Relaxed point defects in SnSi9 (Cc)

Each is one defect in a periodic cell, named by the atoms that it adds and removes. Nearby atoms may have rearranged, and its site needn't be the most stable one. Unless it was free, the lattice is the bulk crystal's, which may come from another functional.

One interstitial Sn atom (Si54Sn7, charge -4), loosely relaxed in r2SCAN:
61
Lattice="9.0554 0 6.402 1.1353 9.8127 -6.4094 -1.1353 9.8127 6.4094" pbc="T T T"
Si 1.188 7.845 -4.039
Si 1.088 11.768 -3.705
Si 2.216 9.774 -3.157
Si 0.283 11.991 -1.139
Si 2.128 5.872 -0.792
Si 2.218 9.558 -0.795
Si 5.649 11.806 -0.801
Si 2.194 14.068 -0.812
Si 5.593 7.847 -0.644
Si 3.288 3.993 -0.004
Si 3.353 7.699 0.03
Si 6.658 9.825 -0.046
Sn 3.206 11.811 0.037
Si 3.385 15.847 0.025
Si 0.039 9.75 0.074
Si 0.018 13.922 0.09
Si 6.666 9.981 2.308
Si 3.284 0.193 2.386
Si 3.319 3.97 2.403
Si -0.135 5.721 2.382
Si 6.658 5.725 2.376
Si 3.472 7.848 2.362
Si -0.113 10.013 2.395
Si 6.688 13.803 2.396
Si 3.248 15.553 2.353
Si -0.08 13.787 2.461
Si 3.305 11.762 2.589
Si 7.84 11.895 3.111
Si 4.458 5.875 3.239
Sn 1.05 7.86 3.242
Sn 7.828 7.855 3.242
Si 4.455 9.811 3.222
Si 4.433 13.735 3.203
Si 7.852 15.677 3.235
Sn 4.45 17.651 3.227
Si 4.436 2.069 3.276
Si 1.079 3.944 3.279
Si 7.853 3.917 3.268
Si 1.058 11.873 3.259
Si 1.048 15.693 3.253
Sn 6.967 10.711 5.279
Si 4.311 14.071 5.506
Si 7.779 4.01 5.607
Si 4.497 5.91 5.614
Si 4.299 9.576 5.585
Si 1.197 11.81 5.592
Si 7.833 15.685 5.611
Si 7.774 19.455 5.571
Si 7.904 7.796 5.808
Si 0.992 7.888 5.795
Si 5.556 3.959 6.419
Si 8.944 5.819 6.447
Si 5.63 7.817 6.434
Si 2.128 9.826 6.446
Si 5.598 15.751 6.439
Si 8.924 17.599 6.433
Sn 8.979 1.899 6.503
Sn 5.007 11.899 6.66
Si 5.741 7.846 8.769
Si 5.577 11.776 9.111
Si 6.728 9.803 9.619

One interstitial Sn atom (Si54Sn7, charge -1, atomic moments summing to 0.3 μB), loosely relaxed in r2SCAN:
61
Lattice="9.0554 0 6.402 1.1353 9.8127 -6.4094 -1.1353 9.8127 6.4094" pbc="T T T"
Si 1.275 7.862 -4.133
Si 1.144 11.751 -3.81
Si 2.276 9.79 -3.207
Si 2.2 5.982 -0.926
Si 2.241 9.68 -0.846
Si 5.854 11.748 -0.753
Si 2.17 13.925 -0.74
Si 5.675 7.894 -0.627
Si 0.015 5.909 0.028
Si 3.42 7.81 0.029
Sn 3.406 11.792 0.009
Si 3.404 15.772 0.039
Si 0.024 17.638 -0.042
Sn 0.029 2.007 0.052
Si 6.848 9.805 0.082
Sn 3.984 4.916 0.862
Si 6.685 5.699 2.34
Si -0.066 9.934 2.289
Si 6.862 13.758 2.341
Si 3.362 0.161 2.393
Si -0.01 5.736 2.376
Si 3.571 7.815 2.393
Si 6.775 9.95 2.434
Si -0.03 13.745 2.406
Si 3.352 15.558 2.355
Si 3.388 11.741 2.56
Si 3.357 3.891 3.029
Si 1.094 11.774 3.139
Si 4.605 13.695 3.062
Si 1.125 15.7 3.116
Si 7.926 3.906 3.208
Sn 7.938 7.796 3.211
Sn 1.152 7.868 3.209
Si 4.544 9.801 3.242
Si 7.939 11.841 3.217
Si 7.967 15.673 3.204
Sn 4.544 17.664 3.233
Si 4.569 1.949 3.346
Si 1.06 3.894 3.359
Si 4.563 5.91 3.444
Si 2.208 13.695 4.927
Si 4.576 13.869 5.374
Si 7.894 4.09 5.541
Si 1.235 11.681 5.469
Si 4.518 9.648 5.603
Si 8.063 11.806 5.558
Si 7.931 15.716 5.59
Si 7.906 19.51 5.587
Si 4.556 5.921 5.784
Si 1.151 7.904 5.763
Si 7.939 7.856 5.755
Si 5.718 3.954 6.404
Si 2.313 9.829 6.438
Si 9.062 9.817 6.354
Sn 5.647 11.789 6.429
Si 9.02 13.787 6.447
Si 5.657 15.727 6.392
Si 5.711 7.822 6.506
Si 5.831 7.856 8.832
Si 5.65 11.771 8.981
Si 6.806 9.83 9.64

One interstitial Si atom (Si55Sn6, charge -2), loosely relaxed in r2SCAN:
61
Lattice="9.0554 0 6.402 1.1353 9.8127 -6.4094 -1.1353 9.8127 6.4094" pbc="T T T"
Si 1.232 7.873 -4.134
Si 1.146 11.765 -3.821
Si 2.263 9.789 -3.208
Si 2.236 5.914 -0.954
Si 2.26 9.604 -0.841
Si 5.853 11.739 -0.761
Si 2.186 13.901 -0.775
Si 5.68 7.886 -0.65
Si 0.019 17.631 -0.05
Sn 0.011 2.001 0.038
Si 0.03 5.911 -0.018
Si 3.446 7.697 0.039
Si 0.017 9.816 -0.047
Sn 3.406 11.755 -0.009
Si 3.407 15.754 0.022
Si 6.835 9.801 0.078
Si 4.33 4.813 1.139
Si 6.531 5.582 2.24
Si -0.008 5.748 2.332
Si -0.06 9.981 2.297
Si 6.857 13.77 2.331
Si 3.34 15.567 2.341
Si 3.347 0.183 2.37
Si 3.571 7.815 2.391
Si 6.778 9.95 2.432
Si -0.049 13.784 2.392
Si 3.402 11.771 2.541
Si 3.386 3.943 3.004
Si 1.112 11.835 3.125
Si 4.609 13.728 3.053
Si 1.102 15.741 3.105
Si 7.89 3.91 3.179
Sn 7.862 7.728 3.171
Sn 1.151 7.885 3.19
Si 4.535 9.812 3.222
Si 7.935 11.85 3.205
Si 7.977 15.681 3.171
Sn 4.536 17.685 3.208
Si 4.555 1.968 3.341
Si 1.085 3.914 3.313
Si 4.519 5.946 3.464
Si 1.225 11.681 5.443
Si 4.531 13.888 5.355
Si 7.879 4.094 5.514
Si 4.514 9.652 5.588
Si 8.06 11.806 5.551
Si 7.932 15.711 5.553
Si 7.894 19.504 5.583
Si 1.149 7.89 5.747
Si 7.949 7.862 5.728
Si 2.242 13.716 5.676
Si 4.563 5.945 5.792
Si 5.66 15.724 6.34
Si 5.705 3.955 6.39
Si 2.3 9.827 6.415
Sn 5.628 11.814 6.399
Si 9.033 13.791 6.424
Si 5.724 7.845 6.507
Si 5.836 7.875 8.826
Si 5.629 11.765 8.958
Si 6.8 9.844 9.639

One interstitial Si atom (Si55Sn6, charge -4), loosely relaxed in r2SCAN:
61
Lattice="9.0554 0 6.402 1.1353 9.8127 -6.4094 -1.1353 9.8127 6.4094" pbc="T T T"
Si 1.313 7.879 -4.083
Si 1.13 11.859 -3.97
Si 2.291 9.887 -3.275
Si 2.237 9.692 -0.889
Si 5.879 11.791 -0.874
Si 2.218 5.951 -0.85
Si 2.246 13.933 -0.712
Si 5.65 7.848 -0.633
Si 3.393 7.818 -0.008
Si 6.771 9.778 -0.004
Si 0.027 9.901 -0.014
Sn 3.458 11.769 0.025
Si 0.012 13.767 0.031
Si 3.471 15.764 0.04
Si 0.035 17.489 0.012
Si 3.071 3.954 0.115
Si 0.49 3.836 0.961
Si 3.393 0.198 2.342
Si -0.09 5.68 2.322
Si 3.563 7.844 2.328
Si -0.016 9.988 2.336
Si 6.777 10.021 2.331
Si 6.784 5.737 2.361
Si 0.015 13.781 2.412
Si 6.776 13.76 2.397
Si 3.386 15.557 2.37
Si 3.393 3.964 2.478
Si 3.426 11.766 2.572
Si 4.583 2.055 3.201
Si 4.569 5.872 3.194
Sn 1.138 7.825 3.184
Sn 7.944 7.886 3.161
Si 4.564 9.815 3.207
Si 1.156 11.856 3.188
Si 7.954 11.887 3.181
Si 7.918 15.643 3.2
Si 1.162 15.704 3.18
Sn 4.564 17.679 3.223
Si 7.979 3.91 3.281
Si 4.547 13.717 3.27
Si 1.197 3.926 3.419
Si 7.745 19.099 5.442
Si 1.213 11.721 5.519
Si 8.099 11.839 5.53
Si 7.929 4.124 5.646
Si 4.574 5.867 5.58
Si 4.506 9.661 5.571
Si 4.322 13.897 5.598
Si 7.912 15.621 5.596
Si 1.16 7.856 5.749
Si 7.893 8.039 5.703
Sn 8.909 1.572 6.061
Si 9.017 6.143 6.286
Si 5.71 3.954 6.426
Si 5.665 7.803 6.386
Si 2.284 9.817 6.406
Sn 5.661 11.822 6.412
Si 5.636 15.689 6.411
Si 5.83 7.807 8.696
Si 5.717 11.764 8.992
Si 6.806 9.765 9.541

One interstitial Si atom (Si55Sn6, charge -1, atomic moments summing to 0.3 μB), loosely relaxed in r2SCAN:
61
Lattice="9.0554 0 6.402 1.1353 9.8127 -6.4094 -1.1353 9.8127 6.4094" pbc="T T T"
Si 1.26 7.876 -4.141
Si 1.155 11.763 -3.821
Si 2.276 9.793 -3.204
Si 2.218 5.918 -0.962
Si 2.251 9.614 -0.837
Si 5.838 11.759 -0.786
Si 2.192 13.899 -0.783
Si 5.663 7.882 -0.638
Sn 0.003 1.989 0.041
Si 0.026 5.902 0
Si 3.429 7.706 0.041
Si 0.015 9.819 -0.041
Sn 3.4 11.756 -0.007
Si 3.402 15.749 0.025
Si 6.821 9.808 0.06
Si 4.149 5.021 1.009
Si 6.644 5.686 2.327
Si -0.045 9.958 2.306
Si 6.854 13.763 2.336
Si 3.348 15.563 2.347
Si 3.358 0.172 2.377
Si -0.014 5.738 2.352
Si 3.579 7.805 2.39
Si 6.774 9.956 2.418
Si -0.029 13.772 2.392
Si 3.401 11.753 2.543
Si 3.41 3.958 2.895
Si 1.116 11.816 3.135
Si 4.605 13.71 3.062
Si 1.112 15.733 3.099
Si 7.915 3.906 3.189
Sn 7.923 7.789 3.202
Sn 1.159 7.865 3.201
Si 4.542 9.805 3.228
Si 7.945 11.847 3.209
Si 7.967 15.672 3.194
Sn 4.545 17.673 3.22
Si 4.564 1.981 3.307
Si 1.105 3.909 3.304
Si 4.557 5.921 3.458
Si 4.522 13.876 5.364
Si 7.887 4.086 5.525
Si 1.209 11.653 5.455
Si 4.51 9.649 5.594
Si 8.059 11.805 5.553
Si 2.215 13.696 5.586
Si 7.904 15.694 5.585
Si 7.884 19.5 5.578
Si 4.558 5.934 5.79
Si 1.135 7.877 5.754
Si 7.945 7.858 5.752
Si 5.708 3.956 6.391
Si 2.295 9.807 6.424
Sn 5.633 11.802 6.407
Si 9.039 13.785 6.421
Si 5.613 15.708 6.394
Si 9.057 17.624 6.35
Si 5.716 7.832 6.506
Si 5.84 7.866 8.827
Si 5.649 11.764 8.962
Si 6.814 9.838 9.635

One interstitial Si atom (Si109Sn12, charge +2), relaxed in r2SCAN:
121
Lattice="-10.1906 -9.8127 0.0073 -10.1906 9.8127 0.0073 9.0643 0 -12.8236" pbc="T T T"
Si -4.516 -2.036 -12.809
Si -7.915 0.032 -12.791
Si -1.121 0.024 -12.812
Si -4.521 5.927 -12.803
Si 2.268 5.905 -12.812
Si -1.142 7.773 -12.799
Si -7.989 -4.072 -10.46
Si -1.189 -4.077 -10.473
Si -4.389 -1.978 -10.464
Si 2.402 -1.995 -10.489
Si 5.638 0.174 -10.461
Si -4.585 5.736 -10.457
Si -0.991 7.827 -10.456
Si -4.543 -5.854 -10.418
Si -7.973 0.176 -10.427
Si -1.179 0.17 -10.445
Si -1.154 3.95 -10.418
Si -7.946 3.95 -10.416
Si -1.127 -7.874 -10.275
Si -4.538 1.939 -10.259
Si 2.25 1.955 -10.277
Si 3.408 -0.012 -9.707
Si -3.382 -7.766 -9.63
Si -6.793 -5.907 -9.624
Si -0.001 -5.91 -9.62
Si -3.389 -3.947 -9.623
Sn -6.794 -1.957 -9.612
Sn 0.002 -1.959 -9.626
Si -10.187 -0.019 -9.603
Si -3.39 -0.016 -9.61
Si -6.788 2.042 -9.606
Si 0.003 2.034 -9.615
Si -3.398 3.899 -9.611
Si -6.789 5.86 -9.623
Si 0 5.854 -9.616
Sn -3.4 7.853 -9.608
Si -3.192 -7.819 -7.289
Si -6.879 -5.67 -7.281
Si 3.36 -0.14 -7.315
Si -6.654 1.992 -7.264
Si 0.135 2.008 -7.271
Si -10.244 4.078 -7.267
Si -3.456 4.085 -7.265
Si -10.212 -3.937 -7.214
Si -3.412 -3.94 -7.226
Si -10.226 -0.165 -7.237
Si -3.444 -0.162 -7.244
Si -6.825 5.852 -7.226
Si -0.014 -1.952 -7.07
Si -6.805 -1.917 -7.059
Si -3.385 7.889 -7.054
Sn -5.601 -7.74 -6.481
Si -9.064 -5.843 -6.408
Si -2.249 -5.835 -6.417
Si -5.655 -3.866 -6.41
Si -9.054 -2.031 -6.399
Si -2.266 -2.026 -6.409
Si -12.432 0.026 -6.396
Si -5.653 0.034 -6.402
Si 1.106 0.024 -6.425
Sn -9.056 1.967 -6.404
Sn -2.271 1.966 -6.411
Si -5.654 3.958 -6.411
Si -9.061 5.912 -6.413
Si -2.265 5.915 -6.409
Si -5.648 7.763 -6.42
Si -6.759 9.783 -4.811
Si -12.502 -4.085 -4.057
Si -5.734 -4.062 -4.068
Si -8.92 -1.986 -4.059
Si -2.136 -2.003 -4.069
Si -9.144 5.677 -4.074
Si -9.086 -5.85 -4.017
Si -12.479 0.169 -4.036
Si -5.714 0.169 -4.037
Si 1.035 0.152 -4.006
Si -12.46 3.949 -4.013
Si -5.696 3.93 -4.017
Si -5.507 7.767 -4.018
Si -9.071 1.92 -3.853
Si -2.287 1.944 -3.861
Si -5.627 -7.811 -3.847
Si -7.926 -7.756 -3.181
Si -11.327 -5.923 -3.191
Si -4.492 -5.835 -3.176
Si -7.927 -3.955 -3.203
Sn -11.322 -1.969 -3.193
Sn -4.536 -1.953 -3.201
Si -14.678 -0.02 -3.162
Si -7.92 -0.03 -3.192
Si -1.206 -0.032 -3.172
Si -11.318 2.039 -3.186
Si -4.533 2.029 -3.195
Si -7.93 3.875 -3.188
Si -4.496 5.782 -3.172
Si -11.329 5.855 -3.193
Sn -7.995 7.755 -3.118
Si -4.386 1.99 -0.852
Si -7.78 -7.823 -0.833
Si -11.384 -5.724 -0.849
Si -14.739 -3.951 -0.775
Si -7.951 -3.946 -0.808
Si -14.771 -0.167 -0.794
Si -7.976 -0.169 -0.826
Si -1.185 -0.17 -0.814
Si -11.183 1.984 -0.845
Si -14.778 4.092 -0.823
Si -7.993 4.077 -0.845
Si -11.344 5.857 -0.795
Si -11.332 -1.931 -0.642
Si -4.536 -1.935 -0.648
Si -7.941 7.882 -0.578
Sn -10.198 -7.844 -0.006
Si -13.581 -5.859 0.01
Si -6.793 -5.842 0.001
Si -10.194 -3.891 0.003
Si -6.791 -2.035 -0.007
Si -3.397 0.025 0
Sn -13.586 1.972 0.01
Sn -6.795 1.963 -0.009
Si -10.192 3.953 0.007
